Relaxed structures from a DFT study of Sc in place of Al at the 180° domain wall on (10-10) in wurtzite AlN

They can include metastable forms and reference structures, such as a clean host or a free molecule. Learned potentials proposed many of the starting structures, and made any amorphous part.

The defect with the wall at one place (Al107N108Sc), relaxed in r2SCAN+rVV10:
216
Lattice="10.0516 0 0 0 9.1249 0 0.0001 1.5206 23.7574" pbc="T T T"
N 2.688 2.197 0.927
Al 4.596 2.197 0.931
N 7.713 2.197 0.925
Al 9.621 2.196 0.927
N 2.688 5.239 0.927
Al 4.596 5.239 0.931
N 7.713 5.239 0.925
Al 9.621 5.24 0.927
N 2.688 8.28 0.928
Al 4.596 8.28 0.932
N 7.713 8.28 0.926
Al 9.622 8.28 0.929
N 0.192 0.676 1.77
Al 2.069 0.676 1.764
N 5.218 0.676 1.774
Al 7.095 0.676 1.763
N 0.193 3.718 1.765
Al 2.069 3.718 1.761
N 5.218 3.718 1.773
Al 7.094 3.718 1.76
N 0.193 6.759 1.77
Al 2.069 6.76 1.764
N 5.218 6.76 1.774
Al 7.095 6.76 1.763
N 2.694 0.676 3.526
Al 4.581 0.676 3.532
N 7.719 0.677 3.525
Al 9.607 0.677 3.526
N 2.694 3.718 3.523
Al 4.581 3.718 3.53
N 7.719 3.718 3.522
Al 9.606 3.718 3.519
N 2.694 6.76 3.526
Al 4.581 6.759 3.532
N 7.719 6.759 3.525
Al 9.607 6.759 3.526
N 0.181 2.201 4.389
Al 2.072 2.199 4.397
N 5.206 2.198 4.401
Al 7.097 2.198 4.397
N 0.181 5.235 4.389
Al 2.072 5.237 4.397
N 5.206 5.238 4.401
Al 7.097 5.238 4.397
N 0.181 8.28 4.393
Al 2.072 8.28 4.4
N 5.206 8.28 4.403
Al 7.098 8.28 4.398
Al 9.606 2.205 6.141
Al 9.606 5.23 6.141
Al 9.61 8.28 6.147
N 2.693 2.2 6.154
Al 4.582 2.198 6.157
N 7.716 2.2 6.154
N 2.693 5.236 6.154
Al 4.582 5.237 6.157
N 7.716 5.236 6.154
N 2.691 8.28 6.159
Al 4.581 8.28 6.159
N 7.719 8.28 6.155
N 0.178 0.689 7.002
Al 2.067 0.68 7.028
N 5.206 0.678 7.032
Al 7.095 0.677 7.027
N 0.178 3.718 7.03
Al 2.07 3.718 7.033
N 5.203 3.718 7.037
Al 7.093 3.718 7.033
N 0.178 6.746 7.002
Al 2.067 6.755 7.028
N 5.206 6.758 7.032
Al 7.095 6.758 7.027
N 2.697 0.69 8.783
Al 4.579 0.685 8.787
N 7.713 0.674 8.787
Al 9.61 0.688 8.752
N 2.687 3.718 8.791
Al 4.581 3.718 8.795
N 7.717 3.718 8.79
Al 9.608 3.718 8.787
N 2.697 6.746 8.783
Al 9.61 6.748 8.752
Al 4.579 6.751 8.787
N 7.713 6.762 8.787
N 0.229 8.28 9.526
Al 2.091 8.28 9.637
Al 7.053 8.28 9.647
N 0.17 2.194 9.668
Al 2.063 2.198 9.666
N 5.206 2.198 9.673
Al 7.092 2.196 9.662
N 0.17 5.241 9.668
Al 2.063 5.238 9.666
N 5.206 5.238 9.673
Al 7.092 5.239 9.662
N 5.169 8.28 9.662
N 2.707 2.21 11.419
Al 4.574 2.208 11.435
N 7.719 2.192 11.424
Al 9.599 2.22 11.438
N 2.707 5.225 11.42
Al 4.574 5.227 11.435
N 7.719 5.243 11.424
Al 9.6 5.215 11.438
N 2.668 8.28 11.427
Al 4.566 8.28 11.438
N 7.575 8.28 11.423
Sc 9.622 8.28 11.443
N 0.231 0.797 12.347
N 0.163 3.717 12.282
Al 2.069 3.718 12.273
N 5.204 3.718 12.283
Al 7.109 3.718 12.274
N 0.232 6.637 12.348
Al 2.116 6.734 12.299
Al 7.051 6.745 12.275
N 5.148 6.75 12.295
Al 2.116 9.826 12.298
N 5.148 9.81 12.295
Al 7.051 9.815 12.275
Al 0.264 3.718 14.133
N 2.175 3.718 14.126
Al 5.305 3.718 14.134
N 7.214 3.718 14.124
Al 5.28 6.756 14.144
N 7.192 6.756 14.122
Al 5.28 9.804 14.144
N 7.192 9.804 14.122
Al 0.307 6.738 14.171
N 2.215 6.761 14.152
Al 0.306 9.822 14.171
N 2.214 9.8 14.152
Al 2.806 2.207 14.979
N 4.68 2.206 14.987
Al 7.825 2.195 14.967
N 9.702 2.205 15.001
Al 2.806 5.228 14.979
N 4.679 5.229 14.987
Al 7.825 5.241 14.967
N 9.702 5.231 15.001
Al 2.815 8.28 14.99
N 4.685 8.28 14.992
Al 7.823 8.28 14.954
N 9.709 8.28 14.97
N 2.175 2.2 16.74
Al 5.315 2.199 16.743
N 7.201 2.197 16.731
N 2.175 5.235 16.74
Al 5.315 5.237 16.743
N 7.201 5.238 16.731
Al 0.284 8.28 16.74
N 2.172 8.28 16.743
Al 5.321 8.28 16.744
N 7.208 8.28 16.726
Al 0.287 2.203 16.751
Al 0.287 5.233 16.752
Al 2.798 3.718 17.616
N 4.688 3.718 17.614
Al 7.821 3.718 17.607
N 9.711 3.718 17.622
Al 2.796 6.758 17.611
N 4.689 6.759 17.61
Al 7.823 6.759 17.604
N 9.714 6.76 17.611
Al 2.796 9.802 17.611
N 4.689 9.801 17.61
Al 7.823 9.801 17.604
N 9.714 9.801 17.611
Al 0.282 3.718 19.375
N 2.174 3.718 19.371
Al 5.308 3.718 19.37
N 7.199 3.718 19.365
Al 0.283 6.76 19.369
N 2.174 6.759 19.368
Al 5.308 6.759 19.368
N 7.2 6.76 19.362
Al 0.282 9.8 19.368
N 2.174 9.802 19.368
Al 5.308 9.801 19.368
N 7.2 9.801 19.362
Al 2.799 2.196 20.238
N 4.686 2.196 20.242
Al 7.824 2.196 20.234
N 9.712 2.195 20.242
Al 2.799 5.239 20.238
N 4.686 5.239 20.242
Al 7.824 5.239 20.234
N 9.712 5.24 20.242
Al 2.799 8.28 20.236
N 4.686 8.28 20.24
Al 7.825 8.28 20.233
N 9.712 8.28 20.24
Al 0.285 2.196 22.003
N 2.162 2.196 21.995
Al 5.311 2.196 22.003
N 7.188 2.196 21.991
Al 0.285 5.239 22.003
N 2.162 5.239 21.995
Al 5.311 5.239 22.003
N 7.188 5.239 21.991
Al 0.286 8.28 22.002
N 2.162 8.28 21.993
Al 5.311 8.28 22.002
N 7.188 8.28 21.99
Al 2.784 3.717 22.836
N 4.693 3.718 22.839
Al 7.809 3.718 22.833
N 9.717 3.717 22.836
Al 2.784 6.76 22.836
N 4.693 6.76 22.839
Al 7.809 6.76 22.833
N 9.717 6.76 22.837
Al 2.784 9.801 22.837
N 4.693 9.801 22.84
Al 7.809 9.801 22.834
N 9.718 9.8 22.838

The defect with the wall at one place (Al107N108Sc), relaxed in r2SCAN+rVV10:
216
Lattice="10.0516 0 0 0 9.1249 0 0.0001 1.5206 23.7574" pbc="T T T"
N 2.689 2.197 0.926
Al 4.597 2.197 0.93
N 7.714 2.197 0.926
Al 9.622 2.196 0.928
N 2.689 5.239 0.927
Al 4.597 5.239 0.93
N 7.714 5.239 0.926
Al 9.622 5.24 0.928
N 2.689 8.28 0.927
Al 4.597 8.28 0.931
N 7.714 8.28 0.927
Al 9.622 8.28 0.93
N 0.194 0.676 1.77
Al 2.071 0.676 1.763
N 5.219 0.676 1.773
Al 7.096 0.676 1.763
N 0.194 3.718 1.765
Al 2.071 3.718 1.761
N 5.219 3.718 1.772
Al 7.095 3.718 1.761
N 0.194 6.759 1.771
Al 2.071 6.76 1.764
N 5.219 6.76 1.774
Al 7.096 6.76 1.764
N 2.696 0.676 3.526
Al 4.583 0.676 3.531
N 7.721 0.677 3.526
Al 9.609 0.677 3.527
N 2.697 3.718 3.522
Al 4.583 3.718 3.529
N 7.721 3.718 3.523
Al 9.608 3.718 3.519
N 2.696 6.76 3.526
Al 4.583 6.759 3.531
N 7.721 6.759 3.526
Al 9.609 6.759 3.527
N 0.183 2.201 4.39
Al 2.075 2.199 4.397
N 5.208 2.198 4.4
Al 7.099 2.198 4.398
N 0.183 5.234 4.39
Al 2.075 5.237 4.397
N 5.208 5.238 4.401
Al 7.099 5.238 4.398
N 0.184 8.28 4.393
Al 2.075 8.28 4.4
N 5.208 8.28 4.402
Al 7.1 8.28 4.4
Al 9.609 2.206 6.142
Al 9.609 5.23 6.142
Al 9.613 8.28 6.148
N 2.696 2.2 6.153
Al 4.585 2.199 6.156
N 7.719 2.2 6.155
N 2.696 5.236 6.153
Al 4.585 5.237 6.156
N 7.719 5.236 6.155
N 2.694 8.28 6.159
Al 4.585 8.28 6.159
N 7.722 8.28 6.156
N 0.181 0.69 7.002
Al 2.071 0.681 7.028
N 5.21 0.678 7.032
Al 7.099 0.678 7.03
N 0.181 3.718 7.033
Al 2.074 3.718 7.033
N 5.207 3.718 7.037
Al 7.097 3.718 7.036
N 0.181 6.746 7.002
Al 2.071 6.755 7.028
N 5.21 6.758 7.032
Al 7.099 6.758 7.03
N 2.702 0.691 8.782
Al 4.583 0.686 8.785
N 7.718 0.674 8.79
Al 9.612 0.689 8.75
N 2.692 3.718 8.791
Al 4.584 3.718 8.793
N 7.721 3.718 8.793
Al 9.611 3.718 8.79
N 2.702 6.745 8.782
Al 4.583 6.75 8.785
Al 9.613 6.747 8.75
N 7.718 6.762 8.79
N 0.237 8.28 9.52
Al 2.101 8.28 9.638
N 0.175 2.194 9.672
Al 2.07 2.198 9.671
N 5.211 2.198 9.672
Al 7.1 2.196 9.671
N 0.175 5.242 9.673
Al 2.071 5.238 9.671
N 5.211 5.237 9.672
Al 7.1 5.24 9.671
N 5.172 8.28 9.66
Al 7.057 8.28 9.655
N 2.702 2.209 11.423
Al 4.584 2.206 11.428
N 7.715 2.194 11.432
Al 9.611 2.22 11.439
N 2.702 5.227 11.423
Al 4.584 5.229 11.428
N 7.716 5.242 11.432
Al 9.611 5.215 11.44
N 2.66 8.28 11.43
Al 4.578 8.28 11.432
N 7.573 8.28 11.43
Sc 9.632 8.28 11.428
N 0.179 3.717 12.319
Al 2.064 3.718 12.306
N 5.21 3.718 12.313
Al 7.095 3.718 12.307
Al 2.098 6.734 12.323
N 5.169 6.75 12.318
Al 7.052 6.747 12.313
Al 2.098 9.826 12.322
N 5.169 9.811 12.318
Al 7.052 9.813 12.313
N 0.236 0.793 12.388
N 0.237 6.642 12.389
N 2.699 3.718 14.067
Al 4.579 3.718 14.076
N 7.731 3.718 14.065
Al 9.609 3.718 14.085
Al 9.607 6.735 14.11
N 2.709 6.757 14.086
Al 4.578 6.757 14.089
N 7.727 6.756 14.062
N 2.709 9.803 14.086
Al 4.578 9.804 14.089
N 7.727 9.804 14.062
Al 9.608 9.825 14.11
Al 2.075 2.2 14.922
N 5.201 2.201 14.918
Al 7.109 2.2 14.914
Al 2.075 5.235 14.922
N 5.202 5.235 14.918
Al 7.109 5.235 14.914
N 0.165 8.28 14.92
Al 2.078 8.28 14.916
N 5.206 8.28 14.915
Al 7.112 8.28 14.909
N 0.167 2.212 14.951
N 0.167 5.223 14.951
Al 0.274 2.203 16.79
N 2.182 2.199 16.772
Al 5.297 2.198 16.768
N 7.206 2.198 16.764
Al 0.274 5.233 16.79
N 2.183 5.237 16.772
Al 5.297 5.238 16.768
N 7.206 5.238 16.764
Al 0.269 8.28 16.773
N 2.176 8.28 16.766
Al 5.301 8.28 16.766
N 7.21 8.28 16.761
Al 2.801 3.718 17.608
N 4.677 3.718 17.613
Al 7.824 3.718 17.604
N 9.698 3.718 17.631
Al 2.799 6.761 17.602
N 4.676 6.761 17.609
Al 7.824 6.759 17.601
N 9.7 6.76 17.617
Al 2.799 9.8 17.602
N 4.676 9.8 17.609
Al 7.824 9.802 17.601
N 9.7 9.8 17.617
Al 0.284 3.718 19.383
N 2.172 3.718 19.37
Al 5.309 3.718 19.373
N 7.197 3.718 19.367
Al 0.283 6.76 19.375
N 2.172 6.76 19.366
Al 5.308 6.76 19.37
N 7.197 6.759 19.364
Al 0.283 9.8 19.375
N 2.172 9.801 19.366
Al 5.308 9.801 19.37
N 7.197 9.801 19.364
Al 2.796 2.196 20.235
N 4.685 2.196 20.239
Al 7.821 2.196 20.234
N 9.71 2.195 20.244
Al 2.796 5.239 20.235
N 4.685 5.239 20.239
Al 7.821 5.239 20.234
N 9.71 5.24 20.244
Al 2.796 8.28 20.234
N 4.685 8.28 20.238
Al 7.821 8.28 20.233
N 9.71 8.28 20.242
Al 0.285 2.196 22.005
N 2.162 2.196 21.994
Al 5.311 2.196 22.002
N 7.187 2.196 21.993
Al 0.285 5.239 22.005
N 2.162 5.239 21.994
Al 5.311 5.239 22.002
N 7.187 5.239 21.993
Al 0.285 8.28 22.004
N 2.162 8.28 21.993
Al 5.311 8.28 22.002
N 7.187 8.28 21.992
Al 2.784 3.717 22.835
N 4.693 3.718 22.837
Al 7.809 3.718 22.834
N 9.717 3.717 22.837
Al 2.784 6.76 22.835
N 4.692 6.76 22.838
Al 7.809 6.76 22.834
N 9.717 6.76 22.838
Al 2.784 9.801 22.836
N 4.692 9.801 22.838
Al 7.809 9.801 22.835
N 9.717 9.8 22.839
